Relaxed structures from a DFT study of the reaction PH2* → PH* + H* (decomposition of an adsorbed fragment; the group's H moves to a surface Ge atom that is two bonds from its site, and its P atom bonds to a surface Ge atom that is two bonds from its site) at the two atoms of one dimer (Ge-PH2 and Ge-H) on otherwise clean Ge(001)-2×1

They can include metastable forms and reference structures, such as a clean host or a free molecule. Learned potentials proposed many of the starting structures, and made any amorphous part.

A slab (Ge112H37P), relaxed in r2SCAN+rVV10 with the first 64 atoms held:
150
Lattice="16.001 0 0 0 16.001 0 0 0 25" pbc="T T F"
H 2 0.829 6
H 6 0.829 6
H 10.001 0.829 6
H 14.001 0.829 6
H 2 3.171 6
H 6 3.171 6
H 10.001 3.171 6
H 14.001 3.171 6
H 2 4.829 6
H 6 4.829 6
H 10.001 4.829 6
H 14.001 4.829 6
H 2 7.171 6
H 6 7.171 6
H 10.001 7.171 6
H 14.001 7.171 6
H 2 8.83 6
H 6 8.83 6
H 10.001 8.83 6
H 14.001 8.83 6
H 2 11.172 6
H 6 11.172 6
H 10.001 11.172 6
H 14.001 11.172 6
H 2 12.83 6
H 6 12.83 6
H 10.001 12.83 6
H 14.001 12.83 6
H 2 15.172 6
H 6 15.172 6
H 10.001 15.172 6
H 14.001 15.172 6
Ge 2 2 7
Ge 6 2 7
Ge 10.001 2 7
Ge 14.001 2 7
Ge 2 6 7
Ge 6 6 7
Ge 10.001 6 7
Ge 14.001 6 7
Ge 2 10.001 7
Ge 6 10.001 7
Ge 10.001 10.001 7
Ge 14.001 10.001 7
Ge 2 14.001 7
Ge 6 14.001 7
Ge 10.001 14.001 7
Ge 14.001 14.001 7
Ge 0 2 8.414
Ge 4 2 8.414
Ge 8.001 2 8.414
Ge 12.001 2 8.414
Ge 0 6 8.414
Ge 4 6 8.414
Ge 8.001 6 8.414
Ge 12.001 6 8.414
Ge 0 10.001 8.414
Ge 4 10.001 8.414
Ge 8.001 10.001 8.414
Ge 12.001 10.001 8.414
Ge 0 14.001 8.414
Ge 4 14.001 8.414
Ge 8.001 14.001 8.414
Ge 12.001 14.001 8.414
Ge 4.061 -0.001 9.822
Ge 12.06 -0.001 9.825
Ge 15.982 0.001 9.828
Ge 4.011 3.997 9.821
Ge 7.962 4.003 9.828
Ge 12.011 4.001 9.826
Ge 15.945 3.996 9.817
Ge 4.06 8.001 9.822
Ge 7.975 8.002 9.819
Ge 12.052 8 9.822
Ge 15.986 8.001 9.826
Ge 4.015 12.003 9.822
Ge 7.952 12 9.831
Ge 12.005 12.001 9.828
Ge 15.947 12.005 9.816
Ge 7.988 15.997 9.823
Ge 2.031 0.002 11.142
Ge 10.028 -0.001 11.149
Ge 1.969 3.999 11.146
Ge 2.031 8.001 11.145
Ge 10.014 7.998 11.134
Ge 1.971 12.001 11.144
Ge 9.984 4.028 11.177
Ge 9.975 11.97 11.181
Ge 14.024 0.007 11.338
Ge 5.978 3.995 11.307
Ge 13.981 3.982 11.311
Ge 6.022 8.006 11.329
Ge 14.021 7.995 11.323
Ge 5.973 12.005 11.321
Ge 13.979 12.017 11.306
Ge 6.03 15.994 11.323
Ge 2 1.999 12.536
Ge 10.038 1.998 12.518
Ge 2.002 6 12.534
Ge 2.002 10.002 12.536
Ge 2.001 14.003 12.53
Ge 10 13.995 12.547
Ge 9.998 6.045 12.55
Ge 9.962 9.957 12.558
Ge 14.026 10.021 12.749
Ge 5.987 1.999 12.77
Ge 13.986 2.002 12.805
Ge 5.99 5.982 12.764
Ge 14.015 5.978 12.76
Ge 6.007 10.02 12.784
Ge 5.999 14.001 12.793
Ge 14.006 14.002 12.792
Ge 3.914 1.871 14.132
Ge 11.88 1.913 14.126
Ge 8.096 2.027 14.069
Ge 0.083 2.132 14.127
Ge 0.085 5.865 14.123
Ge 8.085 6.002 14.068
Ge 11.918 5.989 14.058
Ge 3.919 6.129 14.123
Ge 3.922 9.873 14.122
Ge 11.934 10.001 14.053
Ge 0.086 10.133 14.126
Ge 8.087 10.1 14.125
Ge 0.092 13.872 14.128
Ge 8.083 13.858 14.146
Ge 3.911 14.129 14.128
Ge 11.924 14.156 14.145
Ge 0.987 0.004 14.914
Ge 3.016 4.003 14.915
Ge 0.978 7.997 14.907
Ge 3.015 11.997 14.914
Ge 9.042 15.956 14.942
Ge 10.966 12.066 14.952
Ge 8.79 4.015 15.331
Ge 11.285 3.981 15.315
Ge 8.159 8.028 15.429
Ge 11.802 7.998 15.448
Ge 11.426 0.035 15.749
Ge 0.624 3.999 15.742
Ge 3.377 8.002 15.734
Ge 0.624 12.001 15.742
Ge 8.579 11.976 15.747
Ge 3.379 15.999 15.743
H 6.935 7.999 16.37
H 13.042 8.023 16.365
H 8.235 3.99 16.766
H 11.779 4.026 16.773
P 9.979 8.155 16.895
H 9.984 6.768 17.225

A slab (Ge112H35P), relaxed in r2SCAN+rVV10 with the first 64 atoms held:
148
Lattice="16.001 0 0 0 16.001 0 0 0 25" pbc="T T F"
H 2 0.829 6
H 6 0.829 6
H 10.001 0.829 6
H 14.001 0.829 6
H 2 3.171 6
H 6 3.171 6
H 10.001 3.171 6
H 14.001 3.171 6
H 2 4.829 6
H 6 4.829 6
H 10.001 4.829 6
H 14.001 4.829 6
H 2 7.171 6
H 6 7.171 6
H 10.001 7.171 6
H 14.001 7.171 6
H 2 8.83 6
H 6 8.83 6
H 10.001 8.83 6
H 14.001 8.83 6
H 2 11.172 6
H 6 11.172 6
H 10.001 11.172 6
H 14.001 11.172 6
H 2 12.83 6
H 6 12.83 6
H 10.001 12.83 6
H 14.001 12.83 6
H 2 15.172 6
H 6 15.172 6
H 10.001 15.172 6
H 14.001 15.172 6
Ge 2 2 7
Ge 6 2 7
Ge 10.001 2 7
Ge 14.001 2 7
Ge 2 6 7
Ge 6 6 7
Ge 10.001 6 7
Ge 14.001 6 7
Ge 2 10.001 7
Ge 6 10.001 7
Ge 10.001 10.001 7
Ge 14.001 10.001 7
Ge 2 14.001 7
Ge 6 14.001 7
Ge 10.001 14.001 7
Ge 14.001 14.001 7
Ge 0 2 8.414
Ge 4 2 8.414
Ge 8.001 2 8.414
Ge 12.001 2 8.414
Ge 0 6 8.414
Ge 4 6 8.414
Ge 8.001 6 8.414
Ge 12.001 6 8.414
Ge 0 10.001 8.414
Ge 4 10.001 8.414
Ge 8.001 10.001 8.414
Ge 12.001 10.001 8.414
Ge 0 14.001 8.414
Ge 4 14.001 8.414
Ge 8.001 14.001 8.414
Ge 12.001 14.001 8.414
Ge 4.069 0 9.826
Ge 12.06 0 9.831
Ge 15.985 0.002 9.83
Ge 4.005 3.994 9.816
Ge 7.955 4.005 9.835
Ge 12.001 4.007 9.839
Ge 15.942 3.995 9.814
Ge 4.057 7.999 9.82
Ge 7.973 8 9.815
Ge 12.052 7.998 9.825
Ge 15.986 8 9.822
Ge 4.014 12.005 9.817
Ge 7.951 12 9.827
Ge 12.016 11.998 9.824
Ge 15.952 12.006 9.812
Ge 7.993 15.998 9.828
Ge 2.036 0.002 11.143
Ge 1.965 3.994 11.141
Ge 2.028 7.999 11.143
Ge 10.007 7.983 11.138
Ge 1.974 12.003 11.141
Ge 10.031 0.011 11.163
Ge 9.968 4.021 11.206
Ge 9.981 11.987 11.166
Ge 6.039 0.001 11.335
Ge 14.027 0.014 11.34
Ge 5.962 3.974 11.301
Ge 13.981 3.976 11.309
Ge 6.024 7.993 11.323
Ge 14.024 7.993 11.321
Ge 5.969 12.017 11.31
Ge 13.988 12.024 11.302
Ge 2.003 1.999 12.54
Ge 1.997 5.997 12.527
Ge 2.005 10.002 12.528
Ge 9.995 9.958 12.533
Ge 2.006 14.002 12.53
Ge 10 13.991 12.547
Ge 10.034 1.998 12.563
Ge 10.005 6.063 12.604
Ge 5.979 5.963 12.744
Ge 5.983 10.02 12.747
Ge 14.044 10.025 12.735
Ge 6.026 1.999 12.798
Ge 13.976 2.005 12.816
Ge 14.017 5.972 12.751
Ge 6.009 14.001 12.796
Ge 14.012 14.007 12.789
Ge 11.955 10.021 14.04
Ge 3.929 1.869 14.125
Ge 0.081 2.134 14.127
Ge 8.112 2.154 14.145
Ge 8.026 5.748 14.119
Ge 0.084 5.86 14.121
Ge 11.943 5.943 14.086
Ge 3.915 6.116 14.108
Ge 3.919 9.875 14.115
Ge 0.096 10.134 14.124
Ge 8.063 10.162 14.083
Ge 0.097 13.876 14.126
Ge 8.095 13.881 14.147
Ge 3.919 14.132 14.126
Ge 11.932 14.182 14.139
Ge 11.883 1.958 14.153
Ge 0.991 0.009 14.913
Ge 9.015 0.019 14.91
Ge 3.017 3.992 14.911
Ge 0.985 7.993 14.898
Ge 3.019 12.003 14.91
Ge 10.991 12.088 14.943
Ge 8.414 7.955 15.02
Ge 11.19 3.984 15.372
Ge 11.883 8.001 15.411
Ge 3.382 0.002 15.739
Ge 11.396 0.051 15.727
Ge 0.626 3.998 15.743
Ge 3.386 7.994 15.72
Ge 0.628 12.003 15.74
Ge 8.648 3.98 15.814
Ge 8.602 11.986 15.756
H 13.044 8.068 16.427
H 11.905 4.032 16.742
P 9.935 8.025 16.74
H 9.941 6.611 16.934
